Relaxed structures: Pmmn TaNi3(001) on R3m NiS(10-11)

4 cells of TaNi3(001) on 3 of NiS(10-11), with [2-10] along [1-210]; the film is strained by +2.0% and −3.8% in the plane and +1.0% along its normal. The learned potential PET-MAD placed the film on the substrate, for up to three pairs of terminations. DFT then relaxed up to 6 Å on each side of the interface, with the rest of the substrate held and the rest of the film rigid, and the same atoms of each slab alone.

The interface (108 Ni, 36 S and 24 Ta atoms), relaxed in r2SCAN+rVV10:
168
Lattice="8.0582 4.9771 0 -8.6403 4.9771 0 0 0 38.4" pbc="T T F"
S 0.7 2.148 7.242
S -5.317 5.309 7.24
S 0.249 5.309 7.24
S 5.815 5.309 7.24
S -2.374 7.125 7.242
S 3.192 7.125 7.242
Ni -2.942 2.098 8.221
Ni 2.624 2.098 8.221
Ni -6.133 3.562 8.22
Ni -0.567 3.562 8.22
Ni 4.999 3.562 8.22
Ni -0.45 7.075 8.221
Ni -0.678 1.089 8.667
Ni -3.752 6.066 8.667
Ni 1.814 6.066 8.667
S -2.571 4.151 9
S 2.996 4.151 9
S -0.078 9.128 9
S 0.159 2.662 10.166
S -5.531 6.024 10.167
S 0.035 6.024 10.167
S 5.601 6.024 10.167
S -2.916 7.639 10.166
S 2.651 7.639 10.166
Ni -3.311 3.002 10.857
Ni 2.255 3.002 10.857
Ni -6.773 4.3 10.855
Ni -1.207 4.3 10.855
Ni 4.36 4.3 10.855
Ni -0.819 7.979 10.857
Ni -1.207 1.95 11.755
Ni -4.281 6.927 11.755
Ni 1.285 6.927 11.755
S -0.032 0.052 12.022
S -3.106 5.029 12.022
S 2.46 5.029 12.022
S -3.159 1.975 12.986
S 2.324 1.964 12.962
S -5.969 3.708 12.976
S -0.403 3.646 13.127
S -0.684 6.957 13.141
S 5.123 3.705 13.181
Ni -1.457 8.886 13.739
Ni -3.881 3.901 13.781
Ni 3.688 5.263 13.794
Ni 1.671 3.884 13.854
Ni -7.42 5.16 13.885
Ni -1.781 5.189 13.92
Ni 3.743 2.629 14.457
Ni 0.787 7.763 14.509
Ni -1.772 2.697 14.583
S -3.679 5.871 14.877
S 1.812 5.869 14.914
S -0.771 0.696 15.049
S -3.615 2.769 15.797
S 1.948 2.813 15.912
S -6.519 4.456 15.889
S -0.931 4.707 16.121
Ni 3.3 6.058 16.41
Ni 0.806 1.083 16.595
Ni -4.372 4.64 16.55
Ni 1.164 4.704 16.713
S -1.108 7.725 17.027
S 4.568 4.605 17.212
Ni 6.741 4.742 17.195
Ni -2.247 3.443 17.264
Ni 3.072 3.085 17.74
Ni -1.898 5.877 17.743
S -0.884 1.794 17.829
Ni 0.618 8.825 17.779
S -4.246 6.306 17.856
S 2.146 7.207 17.91
Ni 2.714 5.39 18.979
Ni 0.908 1.983 19.122
Ni 0.467 6.618 19.125
Ni -3.497 4.357 19.212
Ni -5.763 5.528 19.171
Ni -1.568 8.073 19.177
Ni 4.921 4.316 19.265
Ni -1.308 3.214 19.387
Ni 4.699 6.878 19.997
Ni 2.874 3.097 20.089
Ta 0.738 4.335 20.125
Ni -1.463 5.565 20.078
Ta 6.904 5.61 20.05
Ta -3.596 6.819 20.119
Ta 2.529 8.094 20.087
Ni 0.369 9.362 20.089
Ta 3.772 5.008 21.424
Ta -0.554 7.462 21.449
Ta 1.885 1.259 21.454
Ta -2.462 3.735 21.51
Ni 5.934 3.752 21.534
Ni -0.273 2.494 21.613
Ni -4.601 4.986 21.596
Ni 1.598 6.234 21.602
Ni 3.926 2.489 22.347
Ni 1.756 3.747 22.345
Ni -0.389 4.968 22.347
Ni 7.928 4.991 22.34
Ni 5.791 6.217 22.327
Ni 3.588 7.462 22.342
Ni -2.575 6.22 22.355
Ni 1.457 8.71 22.354
Ni 4.829 4.363 23.731
Ni -1.644 8.099 23.737
Ni 0.81 1.878 23.754
Ni -1.362 3.106 23.764
Ni -3.519 4.366 23.766
Ni -5.682 5.608 23.752
Ni 2.684 5.606 23.752
Ni 0.504 6.846 23.756
Ni 2.821 3.114 24.494
Ni -1.499 5.603 24.494
Ni 4.69 6.847 24.494
Ni 0.37 9.335 24.494
Ta 0.661 4.359 24.642
Ta 6.851 5.603 24.642
Ta -3.659 6.847 24.642
Ta 2.53 8.092 24.642
Ta 1.885 1.247 25.987
Ta -2.435 3.736 25.987
Ta 3.755 4.98 25.987
Ta -0.566 7.469 25.987
Ni -0.275 2.494 26.135
Ni 5.914 3.738 26.135
Ni -4.595 4.982 26.135
Ni 1.594 6.227 26.135
Ni 3.909 2.491 26.867
Ni 1.731 3.739 26.867
Ni -0.411 4.979 26.867
Ni 7.921 4.983 26.867
Ni -2.589 6.227 26.867
Ni 5.778 6.224 26.867
Ni 3.6 7.471 26.867
Ni 1.458 8.712 26.867
Ni 0.817 1.866 28.285
Ni -1.362 3.12 28.285
Ni -3.503 4.355 28.285
Ni 4.827 4.364 28.285
Ni -5.682 5.608 28.285
Ni 2.686 5.599 28.285
Ni 0.507 6.852 28.285
Ni -1.634 8.088 28.285
Ni 2.822 3.116 28.983
Ni -1.498 5.605 28.983
Ni 4.691 6.849 28.983
Ni 0.371 9.338 28.983
Ta 0.662 4.361 29.181
Ta 6.851 5.605 29.181
Ta -3.658 6.85 29.181
Ta 2.531 8.094 29.181
Ta 1.888 1.247 30.494
Ta -2.432 3.736 30.494
Ta 3.757 4.98 30.494
Ta -0.563 7.469 30.494
Ni -0.271 2.494 30.663
Ni 5.918 3.738 30.663
Ni -4.592 4.982 30.663
Ni 1.598 6.226 30.663
Ni 3.916 2.48 31.332
Ni 1.729 3.746 31.331
Ni -0.404 4.969 31.332
Ni 7.918 4.99 31.331
Ni -2.591 6.234 31.331
Ni 5.785 6.213 31.332
Ni 3.598 7.479 31.331
Ni 1.465 8.702 31.332

The strained slab of Pmmn TaNi3(001) alone (72 Ni and 24 Ta atoms), relaxed in r2SCAN+rVV10:
96
Lattice="8.0582 4.9771 0 -8.6403 4.9771 0 0 0 25.6" pbc="T T F"
Ni 0.702 1.787 6.764
Ni -1.469 3.049 6.764
Ni -3.618 4.275 6.764
Ni 4.72 4.293 6.764
Ni -5.789 5.538 6.764
Ni 2.572 5.519 6.764
Ni 0.4 6.782 6.764
Ni -1.749 8.008 6.764
Ni 2.711 3.04 7.38
Ni -1.609 5.529 7.38
Ni 4.58 6.773 7.38
Ni 0.26 9.261 7.38
Ta 0.551 4.284 7.628
Ta 6.74 5.528 7.628
Ta -3.769 6.773 7.628
Ta 2.42 8.017 7.628
Ta 1.777 1.174 8.896
Ta -2.543 3.662 8.896
Ta 3.646 4.906 8.896
Ta -0.674 7.395 8.896
Ni -0.384 2.418 9.123
Ni 5.806 3.662 9.123
Ni -4.704 4.906 9.123
Ni 1.485 6.151 9.123
Ni 3.796 2.414 9.826
Ni 1.626 3.666 9.826
Ni -0.524 4.902 9.826
Ni 7.815 4.91 9.826
Ni 5.665 6.147 9.826
Ni -2.694 6.154 9.826
Ni 3.495 7.399 9.826
Ni 1.345 8.635 9.826
Ni 0.708 1.797 11.24
Ni -1.476 3.039 11.24
Ni -3.612 4.286 11.24
Ni 4.713 4.283 11.241
Ni -5.796 5.527 11.241
Ni 2.577 5.53 11.24
Ni 0.393 6.772 11.241
Ni -1.743 8.019 11.24
Ni 2.71 3.039 11.98
Ni -1.61 5.528 11.98
Ni 4.58 6.772 11.98
Ni 0.259 9.261 11.98
Ta 0.551 4.284 12.127
Ta 6.74 5.528 12.127
Ta -3.769 6.773 12.127
Ta 2.42 8.017 12.127
Ta 1.775 1.173 13.473
Ta -2.545 3.661 13.473
Ta 3.644 4.906 13.473
Ta -0.676 7.394 13.473
Ni -0.385 2.419 13.621
Ni 5.804 3.664 13.621
Ni -4.705 4.908 13.621
Ni 1.484 6.152 13.621
Ni 3.799 2.416 14.352
Ni 1.621 3.664 14.352
Ni -0.521 4.905 14.352
Ni 7.81 4.908 14.352
Ni 5.668 6.149 14.352
Ni -2.699 6.153 14.352
Ni 3.49 7.397 14.352
Ni 1.348 8.638 14.352
Ni 0.707 1.792 15.77
Ni -1.472 3.045 15.771
Ni -3.613 4.28 15.77
Ni 4.717 4.289 15.771
Ni -5.792 5.534 15.771
Ni 2.576 5.525 15.77
Ni 0.397 6.778 15.771
Ni -1.744 8.013 15.77
Ni 2.711 3.042 16.469
Ni -1.609 5.53 16.469
Ni 4.58 6.774 16.469
Ni 0.26 9.263 16.469
Ta 0.551 4.287 16.667
Ta 6.741 5.531 16.667
Ta -3.769 6.775 16.667
Ta 2.421 8.019 16.667
Ta 1.778 1.173 17.98
Ta -2.542 3.661 17.98
Ta 3.647 4.906 17.98
Ta -0.673 7.394 17.98
Ni -0.382 2.419 18.148
Ni 5.807 3.663 18.148
Ni -4.702 4.907 18.148
Ni 1.487 6.152 18.148
Ni 3.805 2.406 18.818
Ni 1.619 3.671 18.816
Ni -0.515 4.894 18.818
Ni 7.808 4.915 18.816
Ni 5.674 6.138 18.818
Ni -2.701 6.16 18.816
Ni 3.488 7.404 18.816
Ni 1.354 8.627 18.818
